Relaxed point defects in BiInTe (Pnma)

Each is one defect in a periodic cell, named by the atoms that it adds and removes. Nearby atoms may have rearranged, and its site needn't be the most stable one. Unless it was free, the lattice is the bulk crystal's, which may come from another functional.

One Te vacancy (Bi16In16Te15), relaxed in r2SCAN+rVV10:
47
Lattice="0 8.8272 -5.3909 0 -8.8272 -5.3909 -17.4172 0 0" pbc="T T T"
In -2.897 -1.118 -10.041
Bi -16.78 1.078 -9.8
In -11.813 -0.62 -9.166
Bi -8.147 1.117 -9.071
Te -3.069 -3.324 -8.18
Te -3.049 1.11 -8.203
Te -14.417 -1.16 -7.99
Te -14.438 3.301 -8.01
In -5.826 -3.282 -7.402
Bi -9.494 -1.04 -7.364
In -5.78 1.106 -7.388
In -5.797 5.506 -7.373
Bi -9.372 3.259 -7.259
Bi -9.267 -5.57 -7.22
Bi -0.559 -1.105 -6.315
Bi -0.571 3.303 -6.312
Bi -0.431 -5.525 -6.238
In -14.525 1.071 -6.159
In -14.409 -3.336 -6.09
In -14.434 5.502 -6.128
In -14.041 -7.793 -5.653
Te -5.653 -5.491 -5.512
Te -5.717 -1.089 -5.526
Te -5.705 3.298 -5.517
Te -5.645 7.711 -5.499
Te -11.796 1.097 -5.31
Te -11.74 5.62 -5.268
Te -11.709 -3.403 -5.23
In -2.899 -5.5 -4.675
In -2.971 -1.101 -4.681
In -2.963 3.308 -4.659
Bi -16.824 -3.253 -4.462
Bi -16.897 1.098 -4.5
Bi -16.821 5.43 -4.46
Bi -8.108 1.102 -3.654
In -11.753 -5.841 -3.58
Bi -8.232 -3.288 -3.582
Bi -8.255 5.519 -3.63
In -11.665 3.345 -3.456
In -11.661 -1.129 -3.423
Te -3.062 -3.298 -2.807
Te -3.027 1.095 -2.795
Te -14.312 -0.998 -2.406
Te -14.269 3.142 -2.327
In -5.748 1.109 -1.948
Bi -9.263 -1.033 -1.792
Bi -0.447 -1.122 -0.841
